Relaxed point defects in Gd2Mo3O12 (Pba2)

Each is one defect in a periodic cell, named by the atoms that it adds and removes. Nearby atoms may have rearranged, and its site needn't be the most stable one. Unless it was free, the lattice is the bulk crystal's, which may come from another functional.

One O vacancy (Gd8Mo12O47), relaxed in r2SCAN:
67
Lattice="0 -10.4037 0 -10.4436 0 0 -10.4436 -10.4037 -10.7121" pbc="T T T"
Gd -20.821 -18.846 -10.657
Gd -15.7 -13.659 -10.703
Gd -10.498 -12.378 -10.703
O -14.445 -19.615 -10.508
O -19.678 -16.789 -10.5
O -11.651 -14.43 -10.492
O -16.872 -11.618 -10.481
O -17.002 -15.696 -10.249
O -14.315 -15.56 -10.181
O -19.538 -10.498 -10.242
O -11.78 -10.337 -10.17
O -17.293 -19.162 -10.116
O -19.254 -13.934 -10.118
O -14.041 -12.071 -10.096
O -12.036 -17.288 -10.009
Mo -12.595 -15.658 -9.661
Mo -18.717 -15.555 -9.704
Mo -17.832 -10.373 -9.698
Mo -13.509 -10.449 -9.681
O -15.575 -17.637 -8.362
O -15.752 -13.643 -8.371
O -10.559 -12.393 -8.37
O -10.049 -8.484 -8.355
O -8.371 -15.777 -7.97
O -17.741 -10.599 -7.955
O -13.65 -10.19 -7.953
O -12.483 -15.362 -7.935
Mo -10.502 -8.194 -6.682
Mo -15.761 -13.484 -6.627
Mo -10.573 -12.505 -6.623
Mo -15.574 -7.358 -6.615
O -15.589 -11.752 -6.156
O -10.375 -14.221 -6.138
O -6.915 -13.951 -6.066
O -12.166 -12.027 -6.068
O -15.746 -9.081 -6.114
O -10.414 -6.5 -6.056
O -14.006 -6.821 -6.042
O -14.473 -14.428 -5.907
O -9.272 -11.529 -5.932
O -11.651 -9.263 -5.889
O -6.461 -6.43 -5.932
Gd -7.165 -10.578 -5.653
Gd -12.382 -15.572 -5.611
Gd -8.482 -15.639 -5.614
Gd -13.695 -10.318 -5.596
O -7.342 -9.036 -4.071
O -12.335 -14.13 -3.854
O -7.039 -11.854 -3.807
O -13.877 -11.721 -3.806
O -13.804 -8.918 -3.794
O -12.221 -6.536 -3.802
O -8.656 -3.8 -3.839
O -8.55 -6.514 -3.709
Mo -13.124 -12.954 -2.804
Mo -7.882 -13.033 -2.788
Mo -7.823 -7.855 -2.843
Mo -12.98 -7.741 -2.768
O -6.442 -7.301 -1.896
O -11.764 -8.517 -1.758
O -3.908 -3.326 -1.803
O -9.111 -1.857 -1.792
O -8.97 -8.585 -1.732
O -3.685 -6.939 -1.7
O -6.732 -3.439 -1.73
O -11.942 -1.795 -1.739
Gd -5.173 -7.19 0
